Relaxed structures from a DFT study of Ti substituting for Al at the coincidence interface of NiAl(110) with O-terminated α-quartz SiO2(0001)

They can include metastable forms and reference structures, such as a clean host or a free molecule. Learned potentials proposed many of the starting structures, and made any amorphous part.

A periodic cell (Al91Ni92O96Si40Ti), relaxed in r2SCAN with the first 54 atoms held:
320
Lattice="8.5906 0 0 0 20.2483 0 -0.2055 -1.1179 22.9978" pbc="T T T"
Al 0.323 1.729 0.011
Al 5.979 9.548 0.025
Al 0.394 13.598 -0.001
Ni 4.376 11.595 0.145
Ni 4.623 15.631 0.084
Ni 7.573 15.771 0.084
Al 6.074 5.73 0.183
Ni 1.766 19.882 0.2
Ni 4.412 19.917 0.238
Ni 7.407 20.069 0.189
Ni 7.306 3.6 0.286
Ni 2.131 4.267 0.263
Ni 1.568 7.398 0.301
Ni 7.726 11.599 0.334
Ni 4.506 3.777 0.377
Ni 7.671 7.635 0.387
Ni 3.167 9.546 0.438
Ni 1.755 11.624 0.533
O 2.204 10.683 20.132
Si 1.721 12.199 20.113
Si 6.151 -0.818 20.418
Si 1.805 7.101 20.401
Si 5.924 9.851 20.381
Si 6.051 14.707 20.443
Si 1.688 17.089 20.406
Si 5.831 4.633 20.533
Si 1.35 2.234 20.606
O 5.475 0.411 21.19
O 1.165 8.38 21.202
O 6.087 8.532 21.294
O 2.344 15.921 21.348
O 1.01 3.581 21.419
O 5.422 11.062 21.354
O 6.557 13.489 21.383
O 5.229 15.69 21.448
O 6.41 18.176 21.432
O 2.326 6.003 21.451
Al 2.36 9.73 21.535
O 0.728 17.831 21.503
O 6.87 3.853 21.569
O 1.46 12.817 21.64
O 1.416 0.973 21.668
O 4.889 5.296 21.715
Al -0.101 4.444 22.546
Al 3.287 5 22.596
Al 5.874 12.322 22.563
Al 5.809 16.915 22.613
Al 5.644 0.659 22.918
Al 0.334 8.46 22.94
Al 3.006 16.685 22.894
Al 0.069 16.781 22.876
Al 2.833 0.674 22.972
Al 2.891 12.56 22.989
Ni 1.487 14.754 22.977
Ni 4.698 13.733 1.821
Ni 4.661 17.79 1.838
Ni 7.375 17.814 1.771
Ni 7.427 13.737 1.918
Al 3.175 15.746 1.941
Ni 1.737 17.769 1.903
Ni 7.424 1.65 2.009
Al 0.364 3.655 2.035
Al 0.328 15.736 1.969
Al 6.058 15.761 1.977
Al 0.269 19.821 2.047
Ni 1.721 1.559 2.064
Ni 4.567 1.608 2.076
Ni 4.5 5.673 2.07
Ni 7.556 5.652 2.067
Al 6.012 7.649 2.087
Al 3.201 7.734 2.056
Ni 7.483 9.663 2.055
Al 6.047 11.71 2.062
Ni 1.758 13.707 2.096
Al 3.124 19.814 2.123
Al 6.003 19.863 2.062
Al 6.002 3.66 2.204
Ni 1.769 5.702 2.185
Ni 4.724 9.707 2.188
Al 3.27 11.687 2.245
Al 3.117 3.593 2.252
Al 0.372 7.698 2.268
Ni 1.693 9.72 2.313
Al 0.286 11.717 2.316
Al 0.272 17.769 3.92
Al 3.184 17.772 3.942
Al 6.031 13.75 4.04
Ni 1.753 15.747 3.955
Ni 4.62 15.773 3.982
Ni 7.457 15.752 4.002
Al 6.038 17.789 3.963
Al 0.282 1.592 4.093
Al 3.141 1.581 4.138
Al 6.036 1.594 4.111
Ni 7.496 3.617 4.113
Al 0.32 5.643 4.146
Al 6.036 5.635 4.111
Ni 7.445 7.647 4.113
Ni 4.612 7.652 4.083
Al 0.298 13.749 4.106
Al 3.223 13.747 4.073
Ni 1.688 19.81 4.078
Ni 4.599 19.804 4.064
Ni 7.459 19.809 4.066
Ni 1.684 3.611 4.179
Ni 4.592 3.611 4.172
Al 3.166 5.642 4.17
Ni 1.801 7.682 4.171
Al 0.288 9.7 4.215
Al 3.218 9.694 4.197
Al 6.071 9.686 4.158
Ni 1.782 11.714 4.235
Ni 4.667 11.714 4.204
Ni 7.42 11.746 4.208
Ni 1.723 17.793 5.893
Al 0.356 15.747 6.041
Al 3.14 15.759 6.038
Al 6.032 15.761 6.046
Ni 4.566 17.801 6
Ni 7.492 17.76 5.979
Ni 4.607 1.611 6.142
Ni 7.493 5.643 6.143
Al 6.036 7.65 6.137
Ni 1.777 13.717 6.138
Ni 4.614 13.753 6.146
Al 0.293 19.809 6.114
Al 3.136 19.825 6.084
Al 6.034 19.811 6.079
Ni 1.681 1.585 6.183
Ni 7.482 1.581 6.178
Al 0.304 3.626 6.216
Al 3.124 3.614 6.171
Al 6.071 3.604 6.179
Ni 4.614 5.605 6.158
Ni 1.715 5.668 6.188
Al 0.312 7.68 6.164
Al 3.205 7.662 6.157
Ni 1.755 9.709 6.213
Ni 4.644 9.681 6.213
Ni 7.463 9.693 6.179
Al 0.303 11.72 6.221
Al 3.22 11.717 6.212
Al 6.051 11.739 6.235
Ni 7.459 13.751 6.159
Ni 4.492 15.793 8.036
Ni 7.582 15.758 8.023
Al 0.35 17.775 7.959
Al 3.082 17.798 7.968
Al 6.034 17.761 7.952
Al 3.151 1.582 8.107
Ni 4.545 3.604 8.146
Al 6.089 5.628 8.111
Ni 1.798 7.69 8.137
Ni 7.44 7.685 8.135
Al 0.362 13.727 8.131
Ni 4.553 19.789 8.056
Ni 7.466 19.796 8.133
Al 6.04 1.533 8.153
Al 0.284 1.583 8.241
Al 3.163 5.641 8.15
Al 0.285 5.692 8.234
Ni 4.614 7.658 8.159
Al 0.292 9.691 8.203
Al 3.208 9.688 8.186
Al 6.075 9.721 8.182
Ni 1.799 11.723 8.23
Al 3.222 13.725 8.202
Al 5.963 13.81 8.235
Ni 1.719 19.839 8.226
Ni 1.725 3.629 8.306
Ni 7.548 3.615 8.272
Ni 4.65 11.712 8.286
Ni 7.432 11.753 8.31
Ni 1.773 15.71 8.29
Ni 4.575 17.752 9.759
Ni 7.454 17.825 9.791
Ni 7.492 13.781 9.942
Ni 6.079 15.809 9.863
Ni 4.561 1.584 9.998
Ni 1.777 5.654 10.034
Ni 4.676 5.7 9.968
Ni 1.745 9.694 10.04
Ni 4.681 9.672 10.033
Ni 1.668 17.819 9.958
Ni 1.837 1.582 10.058
Ni 7.372 1.643 10.137
Al 5.971 3.601 10.078
Ni 0.325 7.635 10.058
Ni 7.442 9.636 10.118
Ni 1.761 13.69 10.084
Ni 7.394 5.601 10.152
Al 6.089 7.678 10.22
Ni 5.922 19.734 10.176
Al 0.118 -0.391 10.346
Al 3.224 11.641 10.332
Al 0.348 11.753 10.293
Al 0.223 15.866 10.326
Al 3.301 -0.509 10.428
Al 3.158 7.672 10.416
Al 3.272 15.843 10.358
Al 3.248 3.67 10.495
Al 0.391 3.583 10.603
Ti 6.056 11.802 10.596
O 4.447 12.384 11.649
O 7.727 11.198 11.665
O 3.11 14.606 11.68
Al 6.003 17.519 11.664
O 0.195 15.361 12.035
Al 5.539 0.892 12.092
Al 0.959 7.997 12.206
Al 1.361 18.371 12.186
O 0.315 -0.419 12.314
O 3.633 4.145 12.267
O 0.649 4.171 12.307
Al 5.275 5.389 12.287
O 7.083 5.586 12.302
O 2.784 7.928 12.289
O 2.911 19.206 12.548
O 7.105 1.449 12.659
Si 3.873 13.565 12.675
O 4.614 17.174 12.695
O 7.233 17.403 12.894
O 0.517 9.38 13.135
O 4.446 1.721 13.156
Si 8.359 5.171 13.182
O 5.004 6.839 13.173
Si 8.191 10.673 13.178
Si 8.201 16.201 13.245
Si 8.278 0.657 13.389
Si 4.023 18.432 13.444
Si 4.009 3.179 13.522
Si 3.835 7.818 13.546
O 5.095 14.29 13.485
O 0.641 6.588 13.693
O 2.909 12.774 13.742
O 0.985 17.248 13.693
O 5.237 19.519 13.736
O 0.389 11.935 13.831
O 0.794 1.692 13.939
O 5.299 4.18 13.948
O 6.814 10.362 13.943
O 4.417 9.263 13.99
O 7.538 15.202 14.344
O 7.802 4.579 14.602
O 7.657 -0.172 14.659
O 2.926 3.091 14.714
Si 1.732 12.185 14.711
O 2.992 7.177 14.771
Si 6.066 14.606 14.763
O 3.296 17.931 14.809
Si 5.718 9.649 14.873
Si 6.16 -0.587 15.098
Si 1.821 17.381 15.143
Si 1.731 2.095 15.185
Si 6.324 4.397 15.227
Si 1.461 6.933 15.163
O 2.034 10.774 15.471
O 6.246 13.203 15.536
O 6.299 8.313 15.59
O 1.726 15.897 15.686
O 2.219 0.69 15.818
O 5.427 15.693 15.787
O 0.949 8.304 15.85
O 1.458 13.287 15.86
O 6.13 18.255 15.851
O 5.47 0.558 15.991
O 5.852 5.705 16.029
O 5.309 10.73 15.988
O 6.226 3.084 16.128
O 1.404 5.648 16.118
O 1.156 18.471 16.112
O 0.98 2.971 16.323
Si 1.547 9.663 16.561
Si 5.736 12.138 16.642
Si 6.062 7.167 16.703
Si 1.558 14.65 16.7
Si 5.742 16.964 16.744
Si 1.705 -0.432 16.861
Si 5.673 1.819 16.968
Si 1.238 4.364 17.1
O 2.836 9.263 17.441
O 4.401 12.652 17.383
O 0.361 10.253 17.491
O 0.188 14.798 17.542
O 4.249 2.204 17.63
O 7.392 7.068 17.626
O 4.764 7.496 17.593
O 2.87 14.724 17.633
O 4.39 17.226 17.602
O 0.451 0.129 17.683
O 6.934 11.941 17.687
O 7.037 16.736 17.686
O 2.975 -0.793 17.772
O 2.576 4.224 18.032
O -0.118 4.636 17.951
O 6.749 1.438 18.086
Si 3.867 8.542 18.445
Si 3.845 13.727 18.442
Si 8.054 11.138 18.513
Si 8.135 15.908 18.531
Si 3.867 18.398 18.601
Si 3.602 3.172 18.748
Si 7.952 5.987 18.687
Si 8.037 0.763 18.764
O 0.802 16.761 19.088
O 4.82 9.601 19.199
O 0.375 12.283 19.229
O 5.111 14.416 19.156
O 5.211 19.067 19.155
O 0.651 6.565 19.432
O 0.185 1.96 19.543
O 4.85 3.883 19.506
O 3.05 7.686 19.555
O 7.33 10.217 19.628
O 2.935 13.091 19.587
O 6.74 5.652 19.697
O 7.592 -0.399 19.784
O 2.77 2.321 19.836
O 7.417 15.322 19.84
O 2.963 17.908 19.839

A periodic cell (Al91Ni92O96Si40Ti), relaxed in r2SCAN with the first 54 atoms held:
320
Lattice="8.5906 0 0 0 20.2483 0 -0.2055 -1.1179 22.9978" pbc="T T T"
Al 0.323 1.729 0.011
Al 5.979 9.548 0.025
Al 0.394 13.598 -0.001
Ni 4.376 11.595 0.145
Ni 4.623 15.631 0.084
Ni 7.573 15.771 0.084
Al 6.074 5.73 0.183
Ni 1.766 19.882 0.2
Ni 4.412 19.917 0.238
Ni 7.407 20.069 0.189
Ni 7.306 3.6 0.286
Ni 2.131 4.267 0.263
Ni 1.568 7.398 0.301
Ni 7.726 11.599 0.334
Ni 4.506 3.777 0.377
Ni 7.671 7.635 0.387
Ni 3.167 9.546 0.438
Ni 1.755 11.624 0.533
O 2.204 10.683 20.132
Si 1.721 12.199 20.113
Si 6.151 -0.818 20.418
Si 1.805 7.101 20.401
Si 5.924 9.851 20.381
Si 6.051 14.707 20.443
Si 1.688 17.089 20.406
Si 5.831 4.633 20.533
Si 1.35 2.234 20.606
O 5.475 0.411 21.19
O 1.165 8.38 21.202
O 6.087 8.532 21.294
O 2.344 15.921 21.348
O 1.01 3.581 21.419
O 5.422 11.062 21.354
O 6.557 13.489 21.383
O 5.229 15.69 21.448
O 6.41 18.176 21.432
O 2.326 6.003 21.451
Al 2.36 9.73 21.535
O 0.728 17.831 21.503
O 6.87 3.853 21.569
O 1.46 12.817 21.64
O 1.416 0.973 21.668
O 4.889 5.296 21.715
Al -0.101 4.444 22.546
Al 3.287 5 22.596
Al 5.874 12.322 22.563
Al 5.809 16.915 22.613
Al 5.644 0.659 22.918
Al 0.334 8.46 22.94
Al 3.006 16.685 22.894
Al 0.069 16.781 22.876
Al 2.833 0.674 22.972
Al 2.891 12.56 22.989
Ni 1.487 14.754 22.977
Ni 4.704 13.749 1.828
Ni 4.661 17.805 1.835
Ni 7.376 17.828 1.77
Ni 7.429 13.754 1.933
Al 3.176 15.759 1.947
Ni 1.739 17.781 1.897
Ni 1.725 1.579 2.048
Ni 7.42 1.668 1.992
Al 0.365 3.679 2.021
Al 0.33 15.752 1.973
Al 6.06 15.778 1.983
Al 0.273 19.84 2.03
Al 6.001 19.881 2.046
Ni 4.564 1.628 2.056
Ni 4.497 5.691 2.067
Ni 7.558 5.676 2.067
Al 6.007 7.671 2.083
Al 3.198 7.756 2.061
Ni 7.481 9.681 2.055
Al 6.051 11.732 2.078
Ni 1.758 13.724 2.103
Al 3.121 19.832 2.109
Al 3.117 3.62 2.244
Al 6.002 3.689 2.196
Ni 1.765 5.723 2.181
Ni 4.72 9.734 2.191
Al 0.377 7.732 2.266
Ni 1.7 9.753 2.323
Al 0.283 11.746 2.325
Al 3.271 11.721 2.257
Al 0.284 17.805 3.91
Al 3.178 17.807 3.936
Ni 1.755 15.784 3.968
Ni 4.621 15.815 3.99
Ni 7.464 15.796 4.011
Al 6.041 17.827 3.955
Ni 4.593 19.841 4.031
Ni 7.465 19.853 4.027
Al 0.283 1.64 4.052
Al 3.142 1.627 4.106
Al 6.033 1.64 4.074
Ni 7.499 3.665 4.092
Al 0.317 5.695 4.142
Al 6.036 5.683 4.105
Ni 4.613 7.697 4.086
Ni 7.444 7.694 4.109
Al 0.301 13.793 4.132
Al 3.221 13.789 4.099
Al 6.036 13.794 4.067
Ni 1.689 19.855 4.053
Ni 1.683 3.665 4.161
Ni 4.59 3.658 4.157
Al 3.165 5.696 4.161
Ni 1.799 7.73 4.173
Al 0.287 9.749 4.221
Al 3.221 9.745 4.21
Al 6.069 9.739 4.165
Ni 4.669 11.764 4.231
Ni 7.429 11.797 4.239
Ni 1.776 11.758 4.252
Ni 1.723 17.874 5.903
Al 6.034 15.822 6.048
Ni 7.521 17.817 5.953
Ni 4.556 17.874 5.974
Al 6.046 19.881 6.016
Ni 1.676 1.661 6.119
Ni 4.607 1.694 6.089
Ni 7.485 1.663 6.11
Al 3.12 3.693 6.146
Al 6.069 3.693 6.146
Ni 7.492 5.725 6.146
Al 6.033 7.73 6.136
Al 0.372 15.815 6.071
Al 3.14 15.83 6.058
Al 0.286 19.878 6.068
Al 3.137 19.897 6.05
Al 0.306 3.709 6.182
Ni 4.608 5.688 6.152
Ni 1.719 5.75 6.178
Al 3.204 7.746 6.16
Al 0.311 7.759 6.162
Ni 1.747 9.792 6.223
Ni 4.644 9.771 6.238
Ni 7.465 9.77 6.183
Al 3.21 11.798 6.239
Ni 1.773 13.786 6.173
Ni 4.616 13.822 6.185
Ni 7.477 13.829 6.218
Al 0.302 11.806 6.27
Al 6.06 11.824 6.268
Al 6.061 17.845 7.866
Ni 4.607 -0.336 7.969
Al 3.136 1.672 8.045
Ni 4.484 15.91 8.049
Ni 7.587 15.853 8.048
Al 0.352 17.866 7.981
Al 3.086 17.895 7.977
Ni 1.678 -0.32 8.139
Ni 7.461 -0.348 8.082
Al 6.047 1.649 8.069
Ni 4.54 3.706 8.107
Al 3.157 5.735 8.146
Al 6.086 5.725 8.108
Ni 1.79 7.782 8.132
Ni 7.442 7.787 8.131
Al 0.287 1.682 8.159
Ni 7.547 3.722 8.213
Al 0.283 5.787 8.22
Ni 4.611 7.747 8.165
Al 0.294 9.796 8.213
Al 3.19 9.775 8.203
Al 6.08 9.807 8.192
Al 0.394 13.852 8.226
Ni 1.721 3.727 8.269
Ni 1.804 11.839 8.297
Ni 4.632 11.801 8.291
Al 3.229 13.846 8.251
Al 5.97 13.933 8.294
Ni 7.418 11.9 8.391
Ni 1.826 15.835 8.386
Ni 4.675 17.971 9.681
Ni 7.379 17.953 9.777
Ni 4.575 1.731 9.899
Ni 6.011 15.95 9.868
Ni 1.793 1.688 9.998
Ni 7.392 1.762 10.023
Al 5.981 3.707 10.038
Ni 1.757 5.725 10.026
Ni 4.667 5.786 9.963
Ni 4.671 9.712 10.035
Ni 7.497 13.925 10.031
Ni 1.694 17.968 10
Al 3.276 -0.325 10.116
Ni 5.953 -0.336 10.148
Ni 7.414 5.678 10.148
Ni 0.322 7.704 10.058
Ni 7.461 9.692 10.113
Ni 1.725 9.783 10.068
Al 6.096 7.742 10.232
Ni 1.885 13.796 10.208
Al 0.244 16.049 10.264
Al 0.076 -0.275 10.352
Al 3.13 7.746 10.425
Al 3.251 11.682 10.365
Al 0.329 11.854 10.359
Al 3.24 3.762 10.468
Al 0.385 3.659 10.611
Al 6.046 11.818 10.573
Ti 3.432 16.103 10.613
O 7.637 11.298 11.697
O 4.562 12.363 11.662
O 3.086 14.516 11.745
Al 5.933 17.696 11.671
Al 5.598 1.152 11.942
O -0.019 15.344 11.884
Al 0.918 7.99 12.225
Al 1.274 18.429 12.241
O 0.166 -0.402 12.288
O 3.623 4.147 12.258
O 0.629 4.165 12.336
Al 5.245 5.38 12.291
O 7.053 5.572 12.314
O 2.745 7.954 12.304
O 4.305 17.195 12.349
Si 3.905 13.472 12.716
O 7.056 1.548 12.802
O 6.967 17.238 12.985
O 4.403 1.691 13.085
O 0.43 9.388 13.101
O 2.615 19.131 13.084
Si 8.324 5.159 13.201
O 4.962 6.827 13.172
Si 8.126 10.698 13.179
Si 8.061 16.107 13.194
Si 8.186 0.637 13.439
Si 3.979 3.148 13.499
O 5.055 14.282 13.529
Si 3.843 18.225 13.526
Si 3.802 7.812 13.554
O 0.609 6.579 13.706
O 0.824 17.114 13.653
O 0.384 11.92 13.836
O 2.942 12.65 13.752
O 5.125 19.173 13.847
O 5.271 4.142 13.944
O 0.762 1.586 14.014
O 4.399 9.247 14.005
O 6.777 10.379 13.989
O 7.539 15.028 14.287
O 7.552 -0.284 14.63
O 7.769 4.57 14.62
O 2.895 3.057 14.684
Si 1.732 12.114 14.716
O 2.963 7.165 14.777
Si 6.068 14.522 14.787
O 3.298 17.341 14.786
Si 5.7 9.611 14.895
Si 6.07 -0.701 15.124
Si 1.713 17.226 15.091
Si 1.727 2.054 15.206
Si 6.288 4.358 15.23
Si 1.438 6.902 15.175
O 2.018 10.7 15.463
O 6.199 13.107 15.54
O 6.292 8.256 15.568
O 5.5 15.639 15.811
O 1.393 15.845 15.791
O 5.397 0.531 15.918
O 2.287 0.71 15.889
O 0.917 8.263 15.873
O 1.474 13.215 15.866
O 1.214 18.5 15.924
O 5.804 5.661 16.038
O 6.125 18.244 16.044
O 6.199 3.045 16.128
O 1.398 5.611 16.121
O 5.288 10.642 16.057
O 0.965 2.944 16.326
Si 1.534 9.615 16.575
Si 6.054 7.123 16.696
Si 5.716 12.064 16.677
Si 1.519 14.556 16.742
Si 1.773 -0.504 16.814
Si 5.799 16.873 16.817
Si 5.684 1.743 16.936
Si 1.249 4.327 17.107
O 2.829 9.221 17.447
O 4.395 12.585 17.43
O 0.365 10.226 17.509
O 2.914 14.699 17.547
O 7.398 7.013 17.597
O 4.779 7.483 17.608
O 3.061 19.269 17.64
O 0.56 -0.011 17.743
O 4.304 2.123 17.692
O 6.936 11.906 17.7
O 0.234 14.591 17.721
O 7.151 16.612 17.656
O 4.491 17.057 17.758
O 6.841 1.318 17.958
O 2.612 4.17 18
O -0.085 4.604 17.99
Si 3.85 13.72 18.429
Si 3.876 8.528 18.452
Si 8.057 11.111 18.527
Si 8.191 15.811 18.574
Si 3.911 18.312 18.613
Si 8.099 0.694 18.737
Si 7.964 5.966 18.687
Si 3.629 3.134 18.752
O 0.846 16.708 19.08
O 4.819 9.602 19.199
O 5.123 14.396 19.15
O 5.213 19.065 19.156
O 0.359 12.253 19.257
O 0.655 6.578 19.421
O 0.213 1.923 19.513
O 4.862 3.877 19.504
O 3.064 7.68 19.572
O 7.336 10.187 19.638
O 2.897 13.131 19.568
O 6.751 5.649 19.703
O 7.599 -0.41 19.795
O 2.782 2.323 19.859
O 7.426 15.345 19.901
O 2.956 17.931 19.854

A periodic cell (Al91Ni92O96Si40Ti), relaxed in r2SCAN with the first 54 atoms held:
320
Lattice="8.5906 0 0 0 20.2483 0 -0.2055 -1.1179 22.9978" pbc="T T T"
Al 0.323 1.729 0.011
Al 5.979 9.548 0.025
Al 0.394 13.598 -0.001
Ni 4.376 11.595 0.145
Ni 4.623 15.631 0.084
Ni 7.573 15.771 0.084
Al 6.074 5.73 0.183
Ni 1.766 19.882 0.2
Ni 4.412 19.917 0.238
Ni 7.407 20.069 0.189
Ni 7.306 3.6 0.286
Ni 2.131 4.267 0.263
Ni 1.568 7.398 0.301
Ni 7.726 11.599 0.334
Ni 4.506 3.777 0.377
Ni 7.671 7.635 0.387
Ni 3.167 9.546 0.438
Ni 1.755 11.624 0.533
O 2.204 10.683 20.132
Si 1.721 12.199 20.113
Si 6.151 -0.818 20.418
Si 1.805 7.101 20.401
Si 5.924 9.851 20.381
Si 6.051 14.707 20.443
Si 1.688 17.089 20.406
Si 5.831 4.633 20.533
Si 1.35 2.234 20.606
O 5.475 0.411 21.19
O 1.165 8.38 21.202
O 6.087 8.532 21.294
O 2.344 15.921 21.348
O 1.01 3.581 21.419
O 5.422 11.062 21.354
O 6.557 13.489 21.383
O 5.229 15.69 21.448
O 6.41 18.176 21.432
O 2.326 6.003 21.451
Al 2.36 9.73 21.535
O 0.728 17.831 21.503
O 6.87 3.853 21.569
O 1.46 12.817 21.64
O 1.416 0.973 21.668
O 4.889 5.296 21.715
Al -0.101 4.444 22.546
Al 3.287 5 22.596
Al 5.874 12.322 22.563
Al 5.809 16.915 22.613
Al 5.644 0.659 22.918
Al 0.334 8.46 22.94
Al 3.006 16.685 22.894
Al 0.069 16.781 22.876
Al 2.833 0.674 22.972
Al 2.891 12.56 22.989
Ni 1.487 14.754 22.977
Ni 4.699 13.732 1.823
Ni 4.661 17.79 1.838
Ni 7.373 17.812 1.77
Ni 7.427 13.737 1.921
Al 3.174 15.745 1.942
Ni 1.737 17.769 1.905
Ni 7.422 1.65 2.003
Al 0.364 3.655 2.028
Al 0.327 15.736 1.969
Al 6.058 15.759 1.977
Al 0.267 19.819 2.046
Ni 1.72 1.556 2.06
Ni 4.567 1.608 2.07
Ni 4.496 5.672 2.065
Ni 7.558 5.652 2.062
Al 6.009 7.649 2.084
Al 3.2 7.736 2.055
Ni 7.48 9.664 2.058
Al 6.046 11.71 2.067
Ni 1.757 13.707 2.098
Al 3.124 19.811 2.123
Al 6.003 19.862 2.062
Al 3.115 3.592 2.246
Al 6.002 3.661 2.199
Ni 1.766 5.703 2.179
Ni 4.722 9.709 2.192
Al 3.269 11.688 2.25
Al 0.371 7.7 2.266
Ni 1.691 9.722 2.312
Al 0.284 11.717 2.318
Al 0.268 17.768 3.92
Al 3.187 17.77 3.942
Al 6.032 13.748 4.047
Ni 1.752 15.748 3.956
Ni 4.621 15.768 3.981
Ni 7.454 15.753 4.004
Al 6.037 17.788 3.965
Al 0.28 1.59 4.082
Al 3.138 1.578 4.126
Al 6.037 1.593 4.101
Ni 7.497 3.619 4.101
Al 0.318 5.646 4.139
Al 6.034 5.636 4.103
Ni 7.442 7.646 4.108
Ni 4.61 7.652 4.081
Al 0.296 13.75 4.111
Al 3.219 13.745 4.079
Ni 1.685 19.806 4.075
Ni 4.6 19.802 4.064
Ni 7.458 19.81 4.069
Ni 1.681 3.614 4.168
Ni 4.588 3.611 4.158
Al 3.164 5.645 4.16
Ni 1.799 7.682 4.168
Al 0.287 9.699 4.217
Al 3.215 9.696 4.2
Al 6.067 9.687 4.162
Ni 1.775 11.714 4.24
Ni 4.665 11.713 4.216
Ni 7.422 11.743 4.218
Ni 1.722 17.792 5.883
Al 0.356 15.749 6.043
Al 3.139 15.757 6.035
Ni 4.571 17.799 6.007
Ni 7.487 17.76 5.985
Ni 4.599 1.605 6.114
Ni 4.61 5.613 6.146
Ni 7.489 5.646 6.135
Al 6.034 7.651 6.132
Ni 1.768 13.714 6.148
Al 6.032 15.761 6.051
Al 0.295 19.81 6.116
Al 3.133 19.822 6.079
Al 6.033 19.809 6.079
Ni 1.677 1.582 6.166
Ni 7.489 1.582 6.161
Al 0.302 3.626 6.2
Al 3.125 3.614 6.152
Al 6.062 3.605 6.155
Ni 1.715 5.666 6.176
Al 0.311 7.679 6.159
Al 3.199 7.666 6.153
Ni 1.75 9.715 6.217
Ni 4.638 9.683 6.222
Ni 7.461 9.695 6.18
Al 0.296 11.723 6.243
Al 3.209 11.716 6.219
Al 6.053 11.741 6.245
Ni 4.614 13.747 6.154
Ni 7.465 13.752 6.171
Ni 4.486 15.794 8.03
Ni 7.593 15.768 8.028
Al 0.356 17.783 7.954
Al 3.078 17.8 7.958
Al 6.034 17.767 7.974
Al 6.022 1.54 8.106
Al 3.152 1.59 8.082
Ni 4.54 3.61 8.129
Al 3.157 5.636 8.141
Al 6.086 5.625 8.101
Ni 1.793 7.68 8.127
Ni 7.443 7.671 8.127
Ni 4.545 19.791 8.065
Ni 7.466 19.805 8.133
Al 0.288 1.603 8.247
Ni 7.528 3.607 8.231
Al 0.282 5.669 8.226
Ni 4.606 7.654 8.158
Al 0.292 9.691 8.195
Al 3.192 9.682 8.195
Al 6.075 9.698 8.177
Al 0.365 13.731 8.157
Al 3.216 13.726 8.197
Al 5.964 13.835 8.24
Ni 1.727 19.846 8.234
Ni 1.724 3.626 8.281
Ni 1.796 11.727 8.263
Ni 4.634 11.706 8.265
Ni 1.78 15.71 8.288
Ni 7.4 11.773 8.353
Ni 6.081 15.848 9.844
Ni 4.54 17.748 9.765
Ni 7.486 17.838 9.8
Ni 7.497 13.814 9.946
Ni 1.875 1.602 10.049
Ni 4.566 1.576 9.979
Ni 1.763 5.624 10.034
Ni 4.676 5.708 9.96
Ni 4.678 9.649 10.024
Ni 1.675 17.817 9.957
Ni 7.302 1.603 10.082
Al 5.974 3.601 10.051
Ni 7.403 5.581 10.148
Ni 0.333 7.619 10.063
Ni 7.471 9.599 10.095
Ni 1.71 9.708 10.052
Ni 1.796 13.655 10.108
Al 6.088 7.672 10.226
Ni 5.919 19.715 10.181
Al 0.13 -0.369 10.346
Al 3.257 11.617 10.348
Al 0.305 11.755 10.328
Al 0.243 15.865 10.319
Al 3.137 7.681 10.417
Al 3.285 15.813 10.353
Al 3.263 3.677 10.487
Al 3.305 19.737 10.466
Ti 0.382 3.61 10.611
Al 6.046 11.727 10.571
O 4.573 12.35 11.625
O 7.634 11.316 11.707
O 3.158 14.541 11.652
Al 6.004 17.516 11.661
O 0.196 15.343 12.025
Al 5.581 0.921 12.066
Al 0.949 8.057 12.202
Al 1.359 18.369 12.18
O 0.316 -0.418 12.315
O 3.676 4.151 12.264
Al 5.282 5.391 12.287
O 7.089 5.588 12.327
O 2.774 7.956 12.296
O 0.655 4.175 12.407
O 2.917 19.209 12.532
Si 3.952 13.516 12.649
O 7.124 1.47 12.696
O 4.609 17.173 12.686
O 7.23 17.38 12.894
O 4.463 1.719 13.13
O 0.48 9.446 13.102
Si 8.352 5.215 13.239
O 4.99 6.839 13.168
Si 8.158 10.745 13.186
Si 8.209 16.185 13.239
Si 8.289 0.652 13.405
Si 4.028 18.436 13.437
Si 4.035 3.175 13.518
Si 3.836 7.836 13.543
O 5.137 14.284 13.47
O 0.635 6.626 13.715
O 2.969 12.724 13.704
O 0.989 17.242 13.681
O 5.245 19.509 13.74
O 0.411 11.979 13.826
O 0.819 1.675 13.947
O 5.317 4.173 13.962
O 4.436 9.277 13.978
O 6.824 10.41 14.009
O 7.566 15.188 14.351
O 7.667 -0.184 14.666
O 2.95 3.084 14.706
O 7.797 4.631 14.658
Si 1.771 12.191 14.688
O 2.997 7.212 14.779
Si 6.088 14.598 14.762
O 3.294 17.941 14.799
Si 5.717 9.662 14.891
Si 6.164 -0.588 15.101
Si 1.819 17.393 15.135
Si 1.752 2.098 15.188
Si 1.469 6.959 15.176
Si 6.313 4.41 15.257
O 2.043 10.782 15.462
O 6.242 13.196 15.543
O 6.293 8.315 15.594
O 1.726 15.918 15.696
O 2.24 0.703 15.837
O 1.525 13.309 15.829
O 5.441 15.696 15.77
O 0.944 8.326 15.856
O 6.131 18.264 15.87
O 5.476 0.573 15.977
O 5.812 5.712 16.05
O 5.286 10.723 16.019
O 1.424 5.669 16.126
O 1.152 18.491 16.093
O 6.232 3.097 16.157
O 0.994 2.989 16.309
Si 1.547 9.685 16.561
Si 6.051 7.175 16.711
Si 5.725 12.138 16.653
Si 1.577 14.658 16.693
Si 5.753 16.957 16.742
Si 1.714 -0.43 16.862
Si 5.676 1.818 16.973
Si 1.248 4.377 17.096
O 2.829 9.28 17.449
O 4.391 12.659 17.385
O 0.36 10.279 17.485
O 0.203 14.781 17.537
O 4.251 2.197 17.637
O 7.388 7.067 17.624
O 4.759 7.513 17.603
O 2.879 14.744 17.639
O 4.404 17.209 17.609
O 0.466 0.128 17.695
O 6.922 11.95 17.701
O 7.053 16.72 17.675
O 2.985 -0.813 17.762
O -0.111 4.641 17.945
O 2.583 4.226 18.032
O 6.751 1.423 18.086
Si 3.842 13.736 18.445
Si 3.859 8.557 18.45
Si 8.048 11.147 18.517
Si 8.145 15.892 18.525
Si 3.874 18.385 18.6
Si 3.603 3.171 18.749
Si 7.953 5.988 18.684
Si 8.042 0.758 18.768
O 0.806 16.751 19.087
O 4.814 9.613 19.205
O 0.369 12.287 19.239
O 5.111 14.417 19.159
O 5.214 19.063 19.154
O 0.651 6.567 19.431
O 0.182 1.961 19.546
O 4.851 3.88 19.509
O 3.048 7.694 19.558
O 7.33 10.213 19.626
O 2.929 13.098 19.585
O 6.742 5.649 19.695
O 7.596 -0.402 19.789
O 2.768 2.32 19.836
O 7.42 15.313 19.835
O 2.965 17.905 19.839
